Relaxed crystal structures

Mn2Fe3Ge3 (Cmcm), relaxed in r2SCAN:
{"group": "Cmcm", "cell": {"a": 12.094, "b": 7.196, "c": 4.9}, "sites": [["Mn", "8e", 0.1675, 0, 0], ["Fe", "4c", 0, 0.2584, 0.25], ["Fe", "8g", 0.1022, 0.599, 0.25], ["Ge", "4c", 0, 0.8953, 0.25], ["Ge", "8g", 0.2002, 0.2974, 0.25]]}

Mn2Fe3Ga3 (Cmmm), relaxed in r2SCAN:
{"group": "Cmmm", "cell": {"a": 7.591, "b": 7.35, "c": 3.69}, "sites": [["Ga", "2a", 0, 0, 0], ["Fe", "2b", 0.5, 0, 0], ["Fe", "4e", 0.25, 0.25, 0], ["Ga", "4h", 0.2671, 0, 0.5], ["Mn", "4j", 0, 0.2455, 0.5]]}

Mn2Fe3Al3 (Cmmm), relaxed in r2SCAN:
{"group": "Cmmm", "cell": {"a": 7.636, "b": 7.088, "c": 3.774}, "sites": [["Al", "2a", 0, 0, 0], ["Fe", "2b", 0.5, 0, 0], ["Fe", "4e", 0.25, 0.25, 0], ["Al", "4h", 0.2648, 0, 0.5], ["Mn", "4j", 0, 0.2443, 0.5]]}

Mn2Fe3Al3 (C2/m), relaxed in r2SCAN:
{"group": "C2/m", "cell": {"a": 8.809, "b": 5.408, "c": 5.38, "beta": 127.65}, "sites": [["Fe", "2a", 0, 0, 0], ["Al", "2b", 0, 0.5, 0], ["Al", "2c", 0, 0, 0.5], ["Al", "2d", 0, 0.5, 0.5], ["Mn", "4e", 0.25, 0.25, 0], ["Fe", "4f", 0.25, 0.25, 0.5]]}

Mn3Fe3Ge2 (P-6m2), relaxed in r2SCAN:
{"group": "P-6m2", "cell": {"a": 5.262, "c": 4.35}, "sites": [["Ge", "1c", "1/3", "2/3", 0], ["Mn", "3j", 0.8339, 0.1661, 0], ["Ge", "1f", "2/3", "1/3", 0.5], ["Fe", "3k", 0.1613, 0.8387, 0.5]]}

Ti2Fe3Co3 (P-6m2), relaxed in r2SCAN:
{"group": "P-6m2", "cell": {"a": 5.057, "c": 4.432}, "sites": [["Ti", "1c", "1/3", "2/3", 0], ["Co", "3j", 0.838, 0.162, 0], ["Ti", "1f", "2/3", "1/3", 0.5], ["Fe", "3k", 0.1618, 0.8382, 0.5]]}

Fe3Co2Ga3 (Cmmm), relaxed in r2SCAN:
{"group": "Cmmm", "cell": {"a": 8.325, "b": 5.51, "c": 4.198}, "sites": [["Ga", "2a", 0, 0, 0], ["Fe", "2b", 0.5, 0, 0], ["Fe", "4e", 0.25, 0.25, 0], ["Ga", "4h", 0.2602, 0, 0.5], ["Co", "4j", 0, 0.2462, 0.5]]}

Mn2Fe3Al3 (C2/m), relaxed in r2SCAN:
{"group": "C2/m", "cell": {"a": 8.841, "b": 5.418, "c": 4.43, "beta": 105.04}, "sites": [["Fe", "2a", 0, 0, 0], ["Al", "2b", 0, 0.5, 0], ["Al", "4i", 0.2441, 0, 0.49], ["Mn", "4h", 0, 0.2502, 0.5], ["Fe", "4e", 0.25, 0.25, 0]]}
